Relaxed structures from a DFT study of gaseous AlH(OMe)2; name: hydridodimethoxoaluminium

They can include metastable forms and fragments. An ion may have rearranged or come apart. Learned potentials proposed many of the starting structures.

The neutral form of AlH(OMe)2 (1 Al, 2 C, 7 H and 2 O atoms, singlet), relaxed in ωB97X-D3(BJ):
12
pbc="F F F"
Al -0.148 -0.798 -0.711
H -0.213 -2.269 -1.254
C 0.568 -1.252 2.005
O 0.239 -0.453 0.896
H -0.143 -1.074 2.818
H 0.552 -2.323 1.765
H 1.57 -0.998 2.366
C -0.484 1.883 -1.564
O -0.467 0.487 -1.749
H -1.475 2.278 -1.81
H 0.246 2.355 -2.229
H -0.245 2.164 -0.532

The cation of AlH(OMe)2 (1 Al, 2 C, 7 H and 2 O atoms, charge +1, doublet), relaxed in ωB97X-D3(BJ):
12
pbc="F F F"
Al -0.991 -0.872 -0.425
H -1.956 -1.756 -1.246
C 0.716 -1.213 2.011
O 0.063 -0.811 0.813
H 0.408 -2.221 2.289
H 1.794 -1.191 1.848
H 0.454 -0.517 2.808
C -0.026 1.705 -1.645
O -0.953 0.876 -1.09
H -0.504 2.182 -2.527
H 0.932 1.238 -1.871
H 0.064 2.58 -0.965

The anion of AlH(OMe)2 (1 Al, 2 C, 7 H and 2 O atoms, charge -1, doublet), relaxed in ωB97X-D3(BJ):
12
pbc="F F F"
Al 0.817 1.189 0.79
H 0.915 2.755 1.199
C 0.828 -0.091 -1.706
O 1.035 1.062 -0.962
H 1.237 0.028 -2.722
H 1.316 -0.977 -1.262
H -0.243 -0.334 -1.814
C -1.187 -0.757 1.293
O -0.752 0.559 1.31
H -1.579 -1.055 0.305
H -0.387 -1.472 1.55
H -2.002 -0.905 2.02
